Relaxed surfaces of Ti3VO8 (C222)

Miller indices refer to the conventional cell with roughly a = 5.4 Å, b = 9.1 Å, c = 5.8 Å. A slab's termination, or an adsorbate's site, needn't be the most stable one. Unless it was free, the lattice is the bulk crystal's, which may come from another functional.

A (101) slab with O2H added as an adsorbate (1 H, 34 O, 12 Ti and 4 V atoms, net moment 3 μB), relaxed in r2SCAN+U with the first 12 atoms held:
51
Lattice="7.8228 0 0 0 9.0102 0 0 0 20.6451" pbc="T T F"
O 3.708 4.075 5.827
O 7.627 0.408 5.902
O 1.6 2.121 5.967
O 5.561 2.397 5.972
O 3.409 0.333 6.21
O 7.339 4.203 6.178
Ti 5.423 4.622 6.196
O 5.483 6.423 6.225
O 1.589 7.153 6.177
V 1.461 8.864 6.194
Ti 7.331 2.212 6.285
Ti 3.372 2.324 6.282
O 5.601 4.761 8.041
Ti 1.773 6.729 8.007
Ti 5.632 6.769 7.996
Ti 3.624 0.05 8.065
O 3.588 2.037 8.106
O 7.509 2.578 8.104
V 7.582 4.495 8.058
O 7.563 6.386 8.084
O 3.637 7.047 8.081
O 1.694 8.722 8.055
O 1.656 4.808 8.189
O 5.547 8.721 8.246
O 3.75 0.332 10.011
O 7.695 4.202 10.033
O 5.728 6.923 10.024
V 5.648 0.071 10.135
O 7.655 0.258 10.112
O 5.682 1.943 10.124
O 1.775 2.54 10.131
Ti 1.788 4.497 10.144
O 1.836 6.556 10.053
Ti 3.692 2.279 10.218
O 3.708 4.235 10.211
Ti 7.626 2.292 10.283
Ti 5.895 6.638 11.745
Ti 2.06 6.827 11.824
O 5.849 8.663 11.881
Ti 0.063 8.992 11.908
O 7.735 1.836 12.032
O 3.773 2.627 12.044
O 1.965 4.884 11.989
O 5.664 4.788 12.133
V 3.976 4.43 12.155
O 3.899 6.504 12.163
O 7.716 6.97 12.154
O 1.802 8.59 12.284
H 2.862 2.601 13.644
O 3.678 4.23 13.909
O 2.811 3.263 14.376

A (101) slab with O2H added as an adsorbate (1 H, 34 O, 12 Ti and 4 V atoms, net moment 3 μB), relaxed in r2SCAN+U with the first 12 atoms held:
51
Lattice="7.8228 0 0 0 9.0102 0 0 0 20.6451" pbc="T T F"
O 3.708 4.075 5.827
O 7.627 0.408 5.902
O 1.6 2.121 5.967
O 5.561 2.397 5.972
O 3.409 0.333 6.21
O 7.339 4.203 6.178
Ti 5.423 4.622 6.196
O 5.483 6.423 6.225
O 1.589 7.153 6.177
V 1.461 8.864 6.194
Ti 7.331 2.212 6.285
Ti 3.372 2.324 6.282
O 5.603 4.754 8.038
Ti 1.725 6.742 8.037
Ti 5.637 6.774 8.003
Ti 3.632 0.001 8.068
O 3.597 2.07 8.122
O 7.51 2.574 8.101
V 7.585 4.479 8.051
O 7.567 6.387 8.062
O 3.63 7.055 8.1
O 1.686 8.729 8.058
O 1.65 4.81 8.159
O 5.547 8.719 8.234
O 3.744 0.351 9.993
O 7.692 4.195 10.024
O 5.791 6.913 9.998
V 5.649 0.08 10.145
O 7.647 0.263 10.114
O 5.676 1.955 10.124
Ti 3.669 2.296 10.084
O 1.791 2.531 10.137
Ti 1.774 4.534 10.122
O 1.784 6.536 10.071
O 3.702 4.245 10.214
Ti 7.617 2.285 10.31
Ti 5.88 6.602 11.727
O 1.961 4.834 11.945
Ti 2.118 6.822 11.895
O 5.826 8.661 11.859
Ti 0.058 8.964 11.912
O 7.719 1.821 12.045
O 3.908 6.63 11.988
O 3.842 2.686 12.099
V 3.897 4.356 12.171
O 5.595 4.775 12.164
O 7.665 6.984 12.237
O 1.799 8.594 12.257
O 3.444 4.827 13.925
O 2.514 5.888 14.128
H 1.718 5.388 14.372

A (101) slab with O2H added as an adsorbate (1 H, 34 O, 12 Ti and 4 V atoms, net moment 3 μB), relaxed in r2SCAN+U with the first 12 atoms held:
51
Lattice="7.8228 0 0 0 9.0102 0 0 0 20.6451" pbc="T T F"
O 3.708 4.075 5.827
O 7.627 0.408 5.902
O 1.6 2.121 5.967
O 5.561 2.397 5.972
O 3.409 0.333 6.21
O 7.339 4.203 6.178
Ti 5.423 4.622 6.196
O 5.483 6.423 6.225
O 1.589 7.153 6.177
V 1.461 8.864 6.194
Ti 7.331 2.212 6.285
Ti 3.372 2.324 6.282
O 5.6 4.76 8.04
Ti 1.769 6.731 8.01
Ti 5.638 6.769 7.999
Ti 3.622 0.044 8.069
O 3.585 2.043 8.108
O 7.507 2.578 8.105
V 7.583 4.489 8.059
O 7.562 6.387 8.082
O 3.633 7.049 8.081
O 1.689 8.723 8.055
O 1.651 4.808 8.193
O 5.547 8.721 8.251
O 3.744 0.337 10.006
O 7.689 4.203 10.035
O 5.72 6.914 10.024
V 5.642 0.081 10.135
O 7.647 0.262 10.118
O 5.677 1.95 10.124
O 1.773 2.542 10.142
O 1.832 6.555 10.058
Ti 3.682 2.29 10.197
O 3.7 4.236 10.213
Ti 1.781 4.507 10.152
Ti 7.619 2.296 10.296
Ti 5.878 6.64 11.745
Ti 2.062 6.831 11.83
O 5.834 8.665 11.877
Ti 0.053 8.988 11.912
O 7.725 1.835 12.041
O 3.786 2.628 12.049
O 1.96 4.882 11.995
O 5.646 4.786 12.146
V 3.967 4.407 12.177
O 3.891 6.517 12.166
O 7.7 6.977 12.161
O 1.798 8.598 12.268
H 2.779 2.629 13.672
O 3.662 4.234 13.937
O 2.768 3.288 14.404

A (101) slab with OH added as an adsorbate (1 H, 33 O, 12 Ti and 4 V atoms, net moment 3 μB), relaxed in r2SCAN+U with the first 12 atoms held:
50
Lattice="7.8228 0 0 0 9.0102 0 0 0 20.6451" pbc="T T F"
O 3.708 4.075 5.827
O 7.627 0.408 5.902
O 1.6 2.121 5.967
O 5.561 2.397 5.972
O 3.409 0.333 6.21
O 7.339 4.203 6.178
Ti 5.423 4.622 6.196
O 5.483 6.423 6.225
O 1.589 7.153 6.177
V 1.461 8.864 6.194
Ti 7.331 2.212 6.285
Ti 3.372 2.324 6.282
O 5.59 4.764 8.042
Ti 1.745 6.731 8.009
Ti 5.582 6.76 7.996
Ti 3.612 0.065 8.089
O 3.582 2.034 8.112
O 7.513 2.584 8.099
V 7.576 4.503 8.056
O 7.552 6.381 8.08
O 3.631 7.042 8.102
O 1.689 8.728 8.059
O 1.651 4.812 8.186
O 5.546 8.726 8.212
O 7.538 0.277 9.936
O 3.797 0.335 10.014
O 7.698 4.201 10.041
O 1.774 6.572 10.039
O 5.763 7.035 10.02
V 5.864 0.103 10.051
O 5.705 1.914 10.1
O 1.784 2.546 10.143
O 3.714 4.237 10.124
Ti 1.776 4.544 10.147
Ti 3.666 2.21 10.257
Ti 7.683 2.294 10.275
Ti 5.841 6.765 11.777
Ti 2.028 6.939 11.81
O 5.835 8.755 11.845
O 7.712 1.828 11.986
O 3.813 2.69 12.041
V 3.975 4.472 11.955
O 2.021 4.921 11.987
O 3.852 6.653 12.124
O 5.635 4.93 12.201
O 7.668 7.042 12.24
O 1.76 8.665 12.279
Ti 7.787 0.012 12.538
O 7.515 0.116 14.317
H 7.259 0.945 14.733

A (101) slab with OH added as an adsorbate (1 H, 33 O, 12 Ti and 4 V atoms, net moment 3 μB), relaxed in r2SCAN+U with the first 12 atoms held:
50
Lattice="7.8228 0 0 0 9.0102 0 0 0 20.6451" pbc="T T F"
O 3.708 4.075 5.827
O 7.627 0.408 5.902
O 1.6 2.121 5.967
O 5.561 2.397 5.972
O 3.409 0.333 6.21
O 7.339 4.203 6.178
Ti 5.423 4.622 6.196
O 5.483 6.423 6.225
O 1.589 7.153 6.177
V 1.461 8.864 6.194
Ti 7.331 2.212 6.285
Ti 3.372 2.324 6.282
V 7.564 4.46 8.049
O 5.603 4.753 8.037
Ti 1.751 6.737 8.017
Ti 5.666 6.782 8.004
Ti 3.656 0 8.057
O 3.603 2.042 8.129
O 7.504 2.575 8.089
O 7.561 6.385 8.071
O 3.633 7.044 8.09
O 1.696 8.72 8.055
O 1.635 4.791 8.183
O 5.552 8.705 8.252
O 3.73 0.33 10.017
O 7.663 4.202 10.032
O 1.792 6.548 10.032
O 5.757 6.935 10.05
Ti 3.689 2.184 10.132
O 1.8 2.564 10.144
O 3.769 4.32 10.07
Ti 1.645 4.495 10.117
V 5.711 0.048 10.216
O 7.598 0.275 10.206
O 5.667 1.932 10.158
Ti 7.644 2.152 10.358
V 3.952 4.492 11.771
Ti 5.934 6.647 11.78
Ti 1.999 6.882 11.805
O 5.781 8.617 11.942
O 3.823 2.804 12.016
O 2.047 4.841 11.952
O 7.743 1.914 12.097
O 5.631 4.814 12.126
O 3.856 6.478 12.151
O 7.766 6.941 12.158
O 1.828 8.622 12.249
Ti 0.034 0.02 12.368
O 7.51 0.056 14.145
H 6.968 0.735 14.557

A (101) slab with O added as an adsorbate (33 O, 12 Ti and 4 V atoms, net moment 2 μB), relaxed in r2SCAN+U with the first 12 atoms held:
49
Lattice="7.8228 0 0 0 9.0102 0 0 0 20.6451" pbc="T T F"
O 3.708 4.075 5.827
O 7.627 0.408 5.902
O 1.6 2.121 5.967
O 5.561 2.397 5.972
O 3.409 0.333 6.21
O 7.339 4.203 6.178
Ti 5.423 4.622 6.196
O 5.483 6.423 6.225
O 1.589 7.153 6.177
V 1.461 8.864 6.194
Ti 7.331 2.212 6.285
Ti 3.372 2.324 6.282
V 7.58 4.478 8.041
O 5.6 4.758 8.038
Ti 1.748 6.74 8.034
Ti 5.633 6.763 7.999
Ti 3.637 0.021 8.071
O 3.603 2.035 8.128
O 7.509 2.592 8.087
O 7.553 6.387 8.072
O 3.632 7.042 8.104
O 1.696 8.73 8.058
O 1.645 4.808 8.171
O 5.548 8.713 8.22
O 7.542 0.273 9.927
O 3.76 0.326 10.018
O 7.685 4.21 10.038
O 3.765 4.325 10.05
O 1.759 6.558 10.046
O 5.781 7.028 10.03
V 5.895 0.064 10.101
O 5.696 1.882 10.121
O 1.811 2.571 10.131
Ti 1.692 4.547 10.131
Ti 3.659 2.152 10.165
Ti 7.669 2.26 10.346
V 3.99 4.503 11.75
Ti 5.917 6.708 11.793
O 2.085 4.828 11.943
Ti 1.979 6.928 11.863
O 5.846 8.698 11.861
O 7.733 1.874 12.003
O 3.87 2.8 11.989
O 5.67 4.836 12.023
O 3.885 6.481 12.153
O 7.72 6.931 12.238
O 1.841 8.591 12.316
Ti 7.783 9.004 12.719
O 7.555 0.004 14.312

A (101) slab with O2H added as an adsorbate (1 H, 34 O, 12 Ti and 4 V atoms, net moment 3 μB), relaxed in r2SCAN+U with the first 12 atoms held:
51
Lattice="7.8228 0 0 0 9.0102 0 0 0 20.6451" pbc="T T F"
O 3.708 4.075 5.827
O 7.627 0.408 5.902
O 1.6 2.121 5.967
O 5.561 2.397 5.972
O 3.409 0.333 6.21
O 7.339 4.203 6.178
Ti 5.423 4.622 6.196
O 5.483 6.423 6.225
O 1.589 7.153 6.177
V 1.461 8.864 6.194
Ti 7.331 2.212 6.285
Ti 3.372 2.324 6.282
O 5.603 4.745 8.04
Ti 1.759 6.719 8.005
Ti 5.654 6.776 8.022
Ti 3.65 0.001 8.051
O 3.604 2.042 8.129
O 7.511 2.568 8.091
V 7.556 4.458 8.052
O 7.564 6.371 8.087
O 3.642 7.043 8.067
O 1.698 8.714 8.054
O 1.642 4.778 8.172
O 5.557 8.707 8.227
O 3.74 0.331 10.01
O 7.679 4.184 10.039
O 1.855 6.538 9.997
O 5.689 1.939 10.146
Ti 3.719 2.188 10.136
O 3.786 4.316 10.065
Ti 1.664 4.487 10.099
O 5.718 6.946 10.057
V 5.717 0.037 10.175
O 7.628 0.266 10.222
O 1.809 2.558 10.156
Ti 7.659 2.161 10.377
V 3.965 4.501 11.768
Ti 5.937 6.671 11.827
Ti 2.014 6.879 11.77
O 2.054 4.849 11.94
O 5.775 8.65 11.888
O 3.833 2.811 12.015
O 7.805 6.907 11.962
O 7.756 1.861 12.124
O 5.64 4.823 12.145
O 3.854 6.474 12.151
O 1.812 8.611 12.299
Ti 0.018 8.988 12.285
O 7.229 8.486 14.033
O 6.262 7.417 14.063
H 6.738 6.766 14.601

A (101) slab with O2H added as an adsorbate (1 H, 34 O, 12 Ti and 4 V atoms, net moment 3 μB), relaxed in r2SCAN+U with the first 12 atoms held:
51
Lattice="7.8228 0 0 0 9.0102 0 0 0 20.6451" pbc="T T F"
O 3.708 4.075 5.827
O 7.627 0.408 5.902
O 1.6 2.121 5.967
O 5.561 2.397 5.972
O 3.409 0.333 6.21
O 7.339 4.203 6.178
Ti 5.423 4.622 6.196
O 5.483 6.423 6.225
O 1.589 7.153 6.177
V 1.461 8.864 6.194
Ti 7.331 2.212 6.285
Ti 3.372 2.324 6.282
O 5.598 4.756 8.044
Ti 1.79 6.724 8.001
Ti 5.657 6.758 8.009
Ti 3.645 0.036 8.064
O 3.588 2.034 8.117
O 7.503 2.569 8.097
V 7.574 4.473 8.055
O 7.551 6.381 8.106
O 3.64 7.043 8.074
O 1.7 8.721 8.058
O 1.636 4.798 8.168
O 5.561 8.715 8.219
O 3.806 0.33 10.007
O 7.686 4.176 10.03
O 1.845 6.548 10.005
V 5.779 0.033 10.122
O 7.533 0.242 10.141
O 5.694 1.909 10.111
O 1.777 2.518 10.146
O 3.711 4.23 10.095
Ti 1.752 4.505 10.126
O 5.675 7.063 10.059
Ti 3.669 2.228 10.196
Ti 7.63 2.267 10.325
Ti 1.993 6.879 11.777
O 5.73 8.742 11.844
V 3.963 4.464 11.924
Ti 5.851 6.696 11.868
O 3.806 2.73 12.037
O 1.959 4.893 11.953
O 7.731 6.989 11.956
O 7.712 1.854 12.053
O 5.689 4.907 12.195
O 3.825 6.531 12.152
O 1.757 8.62 12.341
Ti 7.796 8.982 12.307
O 6.181 7.464 14.043
O 7.14 8.543 14.054
H 6.658 6.805 14.572

A (101) slab with O2H added as an adsorbate (1 H, 34 O, 12 Ti and 4 V atoms, net moment 3 μB), relaxed in r2SCAN+U with the first 12 atoms held:
51
Lattice="7.8228 0 0 0 9.0102 0 0 0 20.6451" pbc="T T F"
O 3.708 4.075 5.827
O 7.627 0.408 5.902
O 1.6 2.121 5.967
O 5.561 2.397 5.972
O 3.409 0.333 6.21
O 7.339 4.203 6.178
Ti 5.423 4.622 6.196
O 5.483 6.423 6.225
O 1.589 7.153 6.177
V 1.461 8.864 6.194
Ti 7.331 2.212 6.285
Ti 3.372 2.324 6.282
O 5.594 4.766 8.042
Ti 1.766 6.73 8.008
Ti 5.612 6.763 7.994
Ti 3.619 0.062 8.087
O 3.58 2.032 8.112
O 7.509 2.586 8.099
V 7.579 4.497 8.055
O 7.553 6.384 8.081
O 3.633 7.042 8.098
O 1.691 8.726 8.058
O 1.65 4.81 8.184
O 5.551 8.726 8.216
O 3.804 0.331 10.013
O 7.531 0.281 9.953
O 7.695 4.204 10.039
O 1.784 6.563 10.04
O 5.75 7.034 10.024
V 5.852 0.103 10.064
O 5.699 1.916 10.103
O 1.777 2.543 10.143
O 3.713 4.229 10.125
Ti 1.774 4.535 10.144
Ti 3.656 2.209 10.26
Ti 7.667 2.297 10.288
Ti 5.843 6.76 11.778
Ti 2.022 6.923 11.809
O 5.835 8.75 11.856
O 7.7 1.839 11.996
O 3.808 2.685 12.041
V 3.973 4.468 11.958
O 2.018 4.911 11.984
O 3.845 6.649 12.133
O 5.634 4.929 12.201
O 7.68 7.039 12.211
O 1.768 8.681 12.223
Ti 7.815 0.008 12.501
O 7.644 0.094 14.332
O 0.569 8.06 14.975
H 1.17 8.589 15.519

A (101) slab with O2H added as an adsorbate (1 H, 34 O, 12 Ti and 4 V atoms, net moment 3 μB), relaxed in r2SCAN+U with the first 12 atoms held:
51
Lattice="7.8228 0 0 0 9.0102 0 0 0 20.6451" pbc="T T F"
O 3.708 4.075 5.827
O 7.627 0.408 5.902
O 1.6 2.121 5.967
O 5.561 2.397 5.972
O 3.409 0.333 6.21
O 7.339 4.203 6.178
Ti 5.423 4.622 6.196
O 5.483 6.423 6.225
O 1.589 7.153 6.177
V 1.461 8.864 6.194
Ti 7.331 2.212 6.285
Ti 3.372 2.324 6.282
V 7.583 4.498 8.048
O 5.596 4.765 8.041
Ti 1.77 6.731 8.01
Ti 5.62 6.764 7.997
Ti 3.626 0.057 8.084
O 3.578 2.032 8.114
O 7.507 2.581 8.099
O 7.555 6.386 8.079
O 3.637 7.045 8.097
O 1.693 8.727 8.059
O 1.648 4.81 8.178
O 5.557 8.726 8.231
O 3.793 0.33 10.013
O 7.537 0.269 10.039
O 7.687 4.208 10.028
O 1.785 6.562 10.035
O 5.752 7.029 10.027
V 5.844 0.092 10.09
O 5.691 1.91 10.092
O 1.765 2.538 10.146
O 3.705 4.227 10.116
Ti 1.766 4.537 10.147
Ti 3.644 2.206 10.242
Ti 7.648 2.305 10.279
Ti 5.844 6.74 11.785
Ti 2.022 6.925 11.808
V 3.97 4.458 11.946
O 5.783 8.743 11.856
O 7.655 1.89 12.002
O 3.797 2.689 12.038
O 1.998 4.902 11.981
O 3.841 6.615 12.136
O 5.642 4.914 12.192
O 7.661 7.049 12.208
O 1.764 8.653 12.252
Ti 7.795 0.047 12.49
O 7.142 0.019 14.247
O 0.497 0.85 14.409
H 0.129 1.75 14.376

A (101) slab with O2H added as an adsorbate (1 H, 34 O, 12 Ti and 4 V atoms, net moment 3 μB), relaxed in r2SCAN+U with the first 12 atoms held:
51
Lattice="7.8228 0 0 0 9.0102 0 0 0 20.6451" pbc="T T F"
O 3.708 4.075 5.827
O 7.627 0.408 5.902
O 1.6 2.121 5.967
O 5.561 2.397 5.972
O 3.409 0.333 6.21
O 7.339 4.203 6.178
Ti 5.423 4.622 6.196
O 5.483 6.423 6.225
O 1.589 7.153 6.177
V 1.461 8.864 6.194
Ti 7.331 2.212 6.285
Ti 3.372 2.324 6.282
V 7.565 4.47 8.043
O 5.604 4.754 8.036
Ti 1.76 6.735 8.017
Ti 5.664 6.784 8.005
Ti 3.658 0.006 8.057
O 3.603 2.039 8.127
O 7.504 2.573 8.091
O 7.562 6.383 8.068
O 3.637 7.043 8.091
O 1.698 8.719 8.056
O 1.638 4.791 8.175
O 5.555 8.705 8.257
O 3.729 0.33 10.018
O 7.66 4.207 10.025
O 1.783 6.541 10.026
O 5.665 1.928 10.147
Ti 3.681 2.184 10.138
O 1.794 2.562 10.132
O 3.767 4.32 10.062
Ti 1.645 4.497 10.113
O 5.766 6.935 10.052
V 5.702 0.043 10.228
O 7.604 0.278 10.256
Ti 7.63 2.168 10.332
V 3.952 4.499 11.762
Ti 5.945 6.646 11.786
Ti 1.983 6.888 11.802
O 2.043 4.83 11.944
O 5.765 8.613 11.943
O 3.816 2.805 12.009
O 7.725 1.97 12.085
O 5.633 4.811 12.12
O 3.85 6.466 12.15
O 7.768 6.944 12.17
O 1.833 8.622 12.205
Ti 0.037 0.081 12.361
O 7.116 0.026 14.091
O 0.543 0.7 14.366
H 0.276 1.636 14.372

A (101) slab (32 O, 12 Ti and 4 V atoms, net moment 4 μB), relaxed in r2SCAN+U with the first 12 atoms held:
48
Lattice="7.8228 0 0 0 9.0102 0 0 0 20.6451" pbc="T T F"
O 3.708 4.075 5.827
O 7.627 0.408 5.902
O 1.6 2.121 5.967
O 5.561 2.397 5.972
O 3.409 0.333 6.21
O 7.339 4.203 6.178
Ti 5.423 4.622 6.196
O 5.483 6.423 6.225
O 1.589 7.153 6.177
V 1.461 8.864 6.194
Ti 7.331 2.212 6.285
Ti 3.372 2.324 6.282
V 7.569 4.486 8.04
O 5.608 4.75 8.034
Ti 1.761 6.74 8.018
Ti 5.643 6.792 8
Ti 3.647 0.014 8.061
O 3.603 2.047 8.127
O 7.512 2.579 8.099
O 7.566 6.381 8.081
O 3.636 7.041 8.091
O 1.692 8.718 8.05
O 1.649 4.799 8.192
O 5.55 8.709 8.182
O 3.673 0.342 10.019
O 7.671 4.22 10.042
O 1.836 6.56 10.044
O 5.752 6.951 10.042
V 5.692 0.045 10.131
O 5.67 1.974 10.147
Ti 3.696 2.179 10.134
O 3.785 4.329 10.079
Ti 1.68 4.506 10.124
O 7.742 0.286 10.153
O 1.797 2.596 10.15
Ti 7.596 2.249 10.317
V 3.994 4.483 11.783
Ti 5.969 6.677 11.777
Ti 2.073 6.865 11.824
O 3.839 2.805 12.029
O 2.081 4.852 11.967
O 5.949 8.605 12.028
Ti 0.056 8.997 11.951
O 7.727 1.854 12.057
O 5.661 4.811 12.129
O 7.815 6.896 12.124
O 3.904 6.493 12.18
O 1.822 8.59 12.333
